Relaxed surfaces of K2PbO2 (P-1)

Miller indices refer to the conventional cell with roughly a = 7.3 Å, b = 7.5 Å, c = 10.0 Å, alpha = 84.7°, beta = 69.9°, gamma = 61.2°. A slab's termination, or an adsorbate's site, needn't be the most stable one. Unless it was free, the lattice is the bulk crystal's, which may come from another functional.

A (01-1) slab (16 K, 16 O and 8 Pb atoms), relaxed in r2SCAN+rVV10:
40
Lattice="7.2775 0 0 0.2944 10.8214 0 0 0 24.3496" pbc="T T F"
K 4.547 2.874 7.722
K 0.896 2.543 7.805
Pb 1.069 6.056 7.938
K 4.666 6.342 8.025
O 2.612 4.624 8.08
O 6.113 0.82 8.248
K 1.138 9.959 8.158
O 6.639 4.675 8.293
Pb 4.87 10.207 8.327
O 2.885 0.789 8.381
O 0.942 6.379 10.146
Pb 6.638 4.87 10.524
Pb 2.676 0.854 10.617
O 4.631 10.211 10.588
K 2.901 4.65 10.661
O 5.018 6.227 10.656
O 1.418 10.246 10.75
K 6.334 1.1 10.894
K 2.971 8.062 10.912
K 6.69 8.361 11.006
K 4.764 9.852 13.344
K 1.206 10.151 13.438
K 4.826 6.291 13.455
O 2.759 7.967 13.6
O 6.142 1.164 13.693
K 0.981 2.741 13.688
Pb 1.206 6.537 13.733
Pb 4.522 2.521 13.826
O 6.823 8.002 13.761
O 2.941 1.012 14.203
O 0.997 6.602 15.969
Pb 6.584 8.006 16.022
O 4.521 2.716 16.057
O 5.046 6.572 16.102
K 3.039 8.254 16.191
K 6.494 1.049 16.324
O 1.271 2.767 16.27
Pb 2.813 1.335 16.412
K 2.987 4.849 16.544
K 6.613 4.518 16.627

A (010) slab (16 K, 16 O and 8 Pb atoms), relaxed in r2SCAN+rVV10:
40
Lattice="7.2775 0 0 -3.3952 9.2347 0 0 0 27.7645" pbc="T T F"
K 6.304 1.708 7.954
Pb 2.737 1.606 8.129
K 0.973 4.97 8.927
O 4.281 0.473 8.991
O 1.099 0.609 8.966
Pb 4.619 4.718 9.021
O -1.072 3.608 9.892
O 2.917 3.657 10.052
K 2.957 8.296 10.073
K -0.791 8.067 10.211
O 4.458 6.148 10.716
K 0.866 2.05 11.088
K 4.486 1.788 11.217
O 1.29 6.327 11.151
Pb 2.878 5.122 11.833
K -0.83 5.094 12.057
O 2.44 0.377 12.487
O 6.52 0.442 12.565
K 1.103 8.174 13.282
Pb -2.487 8.533 13.436
Pb 6.268 1.848 14.329
K 2.677 2.207 14.483
O 0.656 0.705 15.199
O 4.736 0.77 15.278
K 4.611 5.287 15.707
Pb 0.902 5.259 15.932
K -0.706 8.593 16.547
O 2.491 4.054 16.613
K 2.915 8.331 16.676
O -0.678 4.234 17.048
K 4.572 2.315 17.553
K 0.823 2.085 17.691
O 0.863 6.724 17.713
O -2.425 6.774 17.872
Pb -0.838 5.664 18.743
O 6.077 0.537 18.799
O 2.895 0.673 18.774
K 2.808 5.411 18.837
Pb 1.043 8.775 19.636
K -2.524 8.673 19.811

A (001) slab (16 K, 16 O and 8 Pb atoms), relaxed in r2SCAN+rVV10:
40
Lattice="7.2775 0 0 3.5879 6.5124 0 0 0 34.0488" pbc="T T F"
Pb 8.104 2.333 7.871
K 4.5 1.476 8.044
O 6.453 2.723 9.062
O 2.303 1.966 9.285
K 6.051 6.221 10.796
K 4.325 2.991 10.881
Pb 9.675 6.193 11.145
K 7.869 2.962 11.246
O 4.534 0.628 12.214
O 0.471 0.489 12.368
O 2.631 4.381 12.5
O 5.834 4.265 12.633
K 2.545 1.861 13.67
Pb 4.286 5.203 13.712
K 6.07 1.964 13.986
K 7.889 5.116 14.039
O 8.119 2.796 15.622
O 4.062 2.275 15.804
Pb 2.468 3.483 16.79
K 0.484 0.544 16.997
K 6.012 3.53 17.052
Pb 4.028 0.591 17.259
O 2.434 1.799 18.245
O 5.655 1.278 18.426
K 9.472 5.47 20.01
K 7.703 2.11 20.063
Pb 5.798 5.383 20.337
K 3.952 2.212 20.379
O 4.249 6.321 21.415
O 7.453 6.205 21.549
O 6.025 3.585 21.681
O 1.962 3.446 21.835
K 5.905 1.111 22.803
Pb 7.686 4.394 22.903
K 2.171 1.082 23.168
K 4.033 4.366 23.253
O 4.193 2.107 24.763
O 7.321 1.351 24.987
K 1.996 2.598 26.005
Pb 5.669 1.741 26.178

A (01-1) slab (24 K, 24 O and 12 Pb atoms), relaxed in r2SCAN+rVV10 with the first 20 atoms held:
60
Lattice="7.2775 0 0 0.2944 10.8214 0 0 0 29.8855" pbc="T T F"
K 4.746 9.875 13.316
K 1.198 10.185 13.384
O 6.146 1.203 13.554
Pb 4.515 2.557 13.593
K 4.785 6.335 13.582
O 2.739 8.017 13.646
K 0.971 2.804 13.7
O 6.808 8.025 13.776
Pb 1.207 6.584 13.858
O 2.918 1.076 14.088
O 4.552 2.885 15.798
Pb 6.558 8.198 16.028
O 0.957 6.757 16.109
K 6.499 1.157 16.185
O 5.026 6.765 16.239
Pb 2.956 1.404 16.293
O 1.324 2.758 16.331
K 2.98 8.447 16.304
K 6.566 4.598 16.502
K 3.019 4.908 16.57
K 4.541 2.847 7.729
K 0.893 2.519 7.795
Pb 1.051 6.023 8.012
O 2.606 4.603 8.122
K 4.668 6.308 8.099
K 1.143 9.916 8.108
O 6.114 0.778 8.183
O 2.888 0.75 8.324
Pb 4.872 10.165 8.285
O 6.633 4.628 8.388
O 0.949 6.349 10.22
O 4.635 10.19 10.548
Pb 2.675 0.827 10.559
Pb 6.638 4.853 10.62
K 2.91 4.622 10.701
O 5.019 6.212 10.736
O 1.423 10.211 10.698
K 6.355 1.08 10.812
K 2.97 8.042 10.944
K 6.69 8.349 11.023
K 1.075 6.434 18.863
K 4.794 6.741 18.941
K 1.115 2.881 19.074
O 2.746 8.571 19.149
O 6.341 4.572 19.188
K 4.855 10.161 19.185
Pb 4.795 3.134 19.326
O 3.13 4.593 19.337
Pb 1.126 9.93 19.265
O 6.816 8.434 19.666
O 1.131 10.154 21.497
O 4.582 3.212 21.562
Pb 2.892 4.617 21.601
O 1.356 3.183 21.702
K 6.622 4.867 21.778
K 3.096 8.475 21.787
O 5.158 10.18 21.763
Pb 6.714 8.76 21.874
K 6.578 1.442 22.091
K 2.929 1.114 22.156
